Relaxed surfaces of YPd5Cd2 (I4/mmm)

Miller indices refer to the conventional cell with roughly a = 4.2 Å, c = 15.6 Å. A slab's termination, or an adsorbate's site, needn't be the most stable one. Unless it was free, the lattice is the bulk crystal's, which may come from another functional.

A (001) slab (4 Cd, 10 Pd and 2 Y atoms), relaxed in RPBE:
16
Lattice="6.0665 0 0 0 6.0665 0 0 0 23.2888" pbc="T T F"
Cd 0 0 7.816
Cd 3.033 0 8.151
Pd 1.422 1.631 9.662
Pd 4.645 1.631 9.662
Pd 1.422 4.436 9.662
Pd 4.645 4.436 9.662
Pd 3.033 0 11.532
Y 0 0 11.576
Y 3.033 3.033 11.712
Pd 0 3.033 11.756
Pd 1.612 1.402 13.627
Pd 4.455 1.402 13.627
Pd 1.612 4.664 13.627
Pd 4.455 4.664 13.627
Cd 0 3.033 15.138
Cd 3.033 3.033 15.473

A (001) slab with H added as an adsorbate (4 Cd, 1 H, 10 Pd and 2 Y atoms), relaxed in RPBE with the first 10 atoms held:
17
Lattice="6.0665 0 0 0 6.0665 0 0 0 23.2888" pbc="T T F"
Cd 0 0 6.566
Cd 3.033 0 6.901
Pd 1.422 1.631 8.412
Pd 4.645 1.631 8.412
Pd 1.422 4.436 8.412
Pd 4.645 4.436 8.412
Y 0 0 10.326
Pd 3.033 0 10.282
Pd 0 3.033 10.506
Y 3.033 3.033 10.462
Pd 1.605 1.413 12.404
Pd 4.462 1.413 12.404
Pd 1.605 4.654 12.404
Pd 4.462 4.654 12.404
H 3.027 0 12.468
Cd 0 3.033 13.96
Cd 3.033 3.033 14.267

A (001) slab with H added as an adsorbate (4 Cd, 1 H, 10 Pd and 2 Y atoms), relaxed in RPBE with the first 10 atoms held:
17
Lattice="6.0665 0 0 0 6.0665 0 0 0 23.2888" pbc="T T F"
Cd 0 0 6.566
Cd 3.033 0 6.901
Pd 1.422 1.631 8.412
Pd 4.645 1.631 8.412
Pd 1.422 4.436 8.412
Pd 4.645 4.436 8.412
Y 0 0 10.326
Pd 3.033 0 10.282
Pd 0 3.033 10.506
Y 3.033 3.033 10.462
Pd 1.611 4.656 12.394
Pd 4.452 4.658 12.394
Pd 1.608 1.362 12.465
Pd 4.459 1.362 12.465
H 0.001 0.554 12.669
Cd 6.064 3.065 13.943
Cd 3.035 3.059 14.24
